Relaxed surfaces of InAl3Te6 (P31)

Miller indices refer to the conventional cell with roughly a = 7.5 Å, c = 20.9 Å. A slab's termination, or an adsorbate's site, needn't be the most stable one. Unless it was free, the lattice is the bulk crystal's, which may come from another functional.

A (10-10) slab (18 Al, 6 In and 36 Te atoms), relaxed in r2SCAN with the first 20 atoms held:
60
Lattice="7.4608 0 0 0 21.0824 0 0 0 25.4829" pbc="T T F"
Te 5.2 20.229 11.397
Te 2.319 2.772 11.481
Al 4.847 3.564 11.457
Al 2.276 7.022 11.609
Te 4.903 13.062 11.578
Te 2.607 16.706 11.58
Al 5.023 17.561 11.599
In 2.488 21.015 11.662
Te 2.454 9.692 11.816
Te 4.817 6.208 11.852
Al 6.353 21.077 13.631
Te 6.084 2.664 13.682
Te 0.917 6.174 13.724
Te 6.442 16.827 13.733
Al 1.18 3.506 13.777
Te 1.502 13.235 13.829
In 6.2 13.987 13.789
Te 6.212 9.678 13.932
Te 1.222 20.089 13.891
Al 1.145 10.591 14
Te 2.684 2.28 6.565
Te 4.227 19.078 6.66
In 2.055 13.367 6.792
Te 2.33 17.084 7.025
Te 4.759 6.078 7.057
Te 5.323 13.323 7.381
Te 2.48 10.007 7.469
Al 2.875 21.018 7.56
Al 4.452 3.678 7.765
Al 4.694 11.025 8.225
Te 1.418 6.182 9.337
In 6.191 6.716 9.348
Te 1.064 20.299 9.297
Te 6.057 2.604 9.414
Te 6.415 16.736 9.445
Al 1.515 17.629 9.451
Al 1.183 10.685 9.656
Al 6.379 14.053 9.728
Te 6.203 9.641 9.764
Te 1.407 13.273 9.851
In 2.816 7.16 15.844
Te 2.758 16.621 15.9
Al 5.254 17.69 15.938
Te 5.152 20.398 15.894
Al 5.096 10.603 16.098
Al 2.629 13.869 16.146
Te 1.722 2.652 16.175
Te 5.406 5.608 16.236
Te 5.202 13.271 16.313
Te 2.411 10.081 16.374
In 7.39 0.558 17.405
Al 7.375 4.16 17.485
Al 6.594 7.449 17.518
Al 1.166 17.896 17.511
Te 1.543 12.495 17.964
Te 6.427 16.77 18.033
Te 1.292 6.279 18.343
Te 5.938 9.701 18.394
Te 1.956 20.064 18.475
Te 6.3 2.459 19.076

A (10-11) slab (18 Al, 6 In and 36 Te atoms), relaxed in r2SCAN with the first 23 atoms held:
60
Lattice="7.4608 0 0 3.7304 22.0503 0 0 0 26.7742" pbc="T T F"
Te 6.384 15.371 11.108
Te 2.454 7.953 11.329
Al 1.18 1.465 11.391
Al 8.929 16.219 11.411
Te 8.602 18.813 11.972
Te 0.917 4.031 12.122
Te 4.903 11.246 12.088
Te 2.373 0.031 13.15
Te 2.607 14.728 13.158
Te 6.212 7.32 13.348
Al 5.023 15.541 13.427
Al 8.606 8.173 13.68
Te 5.2 18.151 14.016
Te 5.066 3.253 14.183
Te 8.963 10.752 14.291
In 2.503 4.133 14.471
In 6.2 11.482 14.473
In 9.949 18.825 14.499
Te 9.78 21.593 15.158
Te 6.442 14.214 15.252
Al 1.117 0.306 15.367
Te 2.43 6.778 15.53
Al 4.988 7.528 15.591
Te 2.55 9.311 7.149
In 5.916 5.593 7.343
Te 8.806 19.874 7.832
Te 1.385 5.055 7.984
Al 4.673 10.072 8.282
Te 5.161 12.631 8.264
Te 2.331 1.445 8.974
Te 6.259 8.301 9.108
Te 9.877 15.849 9.055
In 6.577 20.72 9.139
Al 8.685 9.209 9.352
Te 4.83 18.821 9.837
Al 4.56 2.247 10.099
Al 10.055 20.059 10.055
In 3.136 13.484 10.248
Al 2.304 5.398 10.299
Te 4.91 4.699 10.395
Al 6.395 12.743 10.596
Te 8.662 11.54 10.67
Te 6.168 0.499 11.145
Te 1.062 2.721 16.47
Al 5.891 3.549 16.621
Te 5.156 10.02 16.639
Al 6.049 18.351 16.556
Al 2.668 10.86 16.687
Te 8.646 17.619 16.763
Te 2.622 13.526 17.089
Te 5.946 20.901 17.269
Te 5.885 6.006 17.533
Al 8.546 21.658 17.49
Al 5.193 14.469 17.633
Te 4.849 16.921 18.31
Te 5.044 1.914 18.543
Te 8.948 9.855 18.741
Al 8.408 12.305 18.72
Te 9.347 19.448 18.698
Te 6.208 13.134 19.606

A (01-11) slab (18 Al, 6 In and 36 Te atoms), relaxed in r2SCAN with the first 25 atoms held:
60
Lattice="7.4608 0 0 -3.7304 22.0503 0 0 0 27.8991" pbc="T T F"
Te 0.917 7.775 11.459
Al 2.563 16.016 11.472
Te -2.387 15.24 11.834
Al 1.18 5.24 12.291
Al 1.293 19.933 12.268
Te 6.084 4.407 12.447
Al 4.988 12.615 12.373
Te -1.124 19.109 12.501
Te 2.43 11.96 12.743
Al 6.353 1.839 13.181
In 2.503 9.176 13.348
Te 5.066 8.286 13.602
Te 1.173 15.625 13.566
Te 1.222 0.971 13.719
Te 2.712 19.856 14.523
Te 2.373 5.037 14.551
Te -1.277 12.472 14.782
Te 4.872 1.671 15.408
Al -1.455 9.859 15.366
In 2.47 17.158 15.409
Te -2.228 16.45 15.668
Te 1.087 9.152 15.836
Al 1.117 6.508 16.234
Al 1.468 21.258 16.397
Te 6.049 5.758 16.488
In -0.433 9.203 7.151
Te 1.075 6.665 7.361
Te -1.349 17.98 8.131
Te 2.308 10.548 8.502
Al 2.299 7.959 9.118
Te -2.407 21.764 9.086
Te 4.863 7.355 9.511
Te 1.608 14.502 9.471
In -0.822 15.844 9.624
Al -2.211 19.421 10.155
Te 2.261 3.819 10.306
Al 1.2 11.921 10.382
Al 4.47 5.146 10.532
Te -1.295 11.294 10.524
Te 2.67 18.501 10.502
In 2.39 1.019 11.234
Te 5.185 0.389 11.31
Te -1.123 20.282 16.392
Al 4.955 13.966 16.668
Te 2.608 12.896 17.006
In 6.432 3.116 17.359
Al -1.063 17.85 17.587
Te 5.159 9.707 17.922
Al 0.966 14.532 17.912
Te 1.449 17.112 18.042
Te 1.433 2.037 18.165
Al 4.971 7.222 18.387
Al -2.738 20.281 18.462
Te 2.299 6.565 18.637
Al 2.735 4.066 18.777
Te 2.393 21.281 18.796
Te -1.227 13.821 18.925
Te -2.207 18.267 19.866
Te 4.998 3.477 19.958
Te 5.768 6.044 20.626

A (0001) slab (18 Al, 6 In and 36 Te atoms), relaxed in r2SCAN with the first 30 atoms held:
60
Lattice="7.4608 0 0 0 12.9225 0 0 0 32.7661" pbc="T T F"
In 2.47 0.008 11.479
Al 2.563 4.107 11.541
In 6.2 6.469 11.479
Al 6.293 10.568 11.541
Te 6.337 2.217 14.197
Te 2.653 4.365 14.211
Te 2.607 8.678 14.197
Te 6.384 10.826 14.211
Te 2.712 0.064 14.319
Te 6.442 6.526 14.319
Al 1.293 2.198 15.053
Al 5.199 4.324 15.111
Al 5.023 8.66 15.053
Al 1.468 10.785 15.111
Te 1.222 6.367 17.581
Te 4.952 12.829 17.581
Te 1.47 2.4 17.721
Te 5.2 8.861 17.721
Te 4.872 4.547 17.755
Te 1.142 11.009 17.755
In 6.219 2.135 18.507
In 2.488 8.596 18.507
Al 2.622 0.166 18.569
Al 6.353 6.627 18.569
Te 2.354 0.115 21.239
Te 2.373 4.38 21.225
Te 6.084 6.576 21.239
Te 6.103 10.841 21.225
Te 6.049 2.317 21.346
Te 2.319 8.778 21.346
Te 6.041 1.981 7.116
Te 2.31 8.442 7.117
Te 2.362 4.111 7.399
Te 6.092 10.574 7.398
Te 6.107 6.327 7.46
Te 2.377 12.789 7.458
Al 4.905 4.1 8.115
Al 1.175 10.562 8.114
Al 1.189 6.333 8.155
Al 4.919 12.796 8.154
Te 1.318 2.213 10.286
Te 5.046 8.673 10.288
Te 5.088 3.969 10.831
Te 1.357 10.431 10.83
Te 1.514 6.448 10.863
Te 5.244 12.91 10.863
Al 1.097 6.564 22.034
Al 1.116 2.231 22.089
Al 4.894 8.821 22.188
Al 4.886 12.884 22.163
In 2.701 4.483 24.184
Al 5.993 2.478 24.331
Te 4.655 0.324 24.721
Te 1.126 2.116 24.715
Te 0.956 6.695 24.68
Al 2.336 8.963 24.704
Te 4.87 8.583 24.774
Te 5.172 4.657 25.316
Te 1.241 11.072 25.275
In 5.981 10.929 26.623
